Relaxed surfaces of RhPtGe2 (Pmn21)

Miller indices refer to the conventional cell with roughly a = 3.5 Å, b = 5.7 Å, c = 6.3 Å. A slab's termination, or an adsorbate's site, needn't be the most stable one. Unless it was free, the lattice is the bulk crystal's, which may come from another functional.

A (101) slab (16 Ge, 8 Pt and 8 Rh atoms), relaxed in r2SCAN with the first 12 atoms held:
32
Lattice="5.5528 0 0 0 7.2213 0 0 0 25.8347" pbc="T T F"
Rh 1.391 1.045 11.198
Rh 4.162 4.656 11.198
Pt 4.154 1.583 11.511
Pt 1.399 5.194 11.511
Ge 0.329 3.095 12.389
Ge 5.224 6.705 12.389
Ge 2.422 1.3 13.445
Ge 3.131 4.911 13.445
Rh 4.162 2.832 14.336
Rh 1.391 6.443 14.336
Pt 1.399 3.37 14.648
Pt 4.154 6.98 14.648
Ge 3.162 1.287 7.373
Ge 2.391 4.897 7.373
Rh 1.397 2.803 8.212
Rh 4.156 6.414 8.212
Pt 4.141 3.383 8.347
Pt 1.411 6.993 8.347
Ge 5.221 1.284 9.184
Ge 0.332 4.894 9.184
Ge 2.454 3.116 10.349
Ge 3.099 6.727 10.349
Ge 0.291 1.282 15.507
Ge 5.262 4.893 15.507
Ge 3.116 3.101 16.637
Ge 2.436 6.711 16.637
Rh 4.244 1.013 17.469
Rh 1.308 4.624 17.469
Pt 1.444 1.589 17.667
Pt 4.108 5.199 17.667
Ge 5.179 3.067 18.476
Ge 0.374 6.678 18.476

A (111) slab (16 Ge, 8 Pt and 8 Rh atoms), relaxed in r2SCAN with the first 14 atoms held:
32
Lattice="6.6336 0 0 1.9856 6.9429 0 0 0 24.9985" pbc="T T F"
Ge 4.69 1.908 10.734
Rh 2.834 0.277 11.002
Ge 6.276 5.21 11.083
Ge 2.387 6.291 11.193
Pt 3.833 4.306 11.278
Ge 1.945 2.662 11.517
Rh 6.146 3.085 12.365
Pt 5.146 0.175 12.633
Ge 2.704 0.579 13.466
Rh 2.834 5.89 13.734
Ge 4.29 3.881 13.814
Ge 7.035 4.962 13.925
Pt 1.848 2.976 14.01
Ge 6.593 1.333 14.249
Pt 2.211 2.713 7.596
Ge 6.493 3.229 7.967
Ge 2.301 0.454 8.281
Ge 8.212 6.555 8.348
Rh 4.688 1.562 8.389
Pt 5.821 5.579 8.569
Ge 3.908 4.008 8.735
Rh 1.496 4.44 9.678
Pt 0.509 1.482 9.894
Rh 4.124 1.781 15.163
Pt 5.15 5.782 15.323
Ge 2.779 6.196 16.283
Rh 7.493 4.637 16.367
Pt 6.621 1.701 16.635
Ge 2.352 2.791 16.627
Ge 5.111 3.648 16.669
Ge 6.76 6.929 16.975
Rh 2.492 0.585 17.411
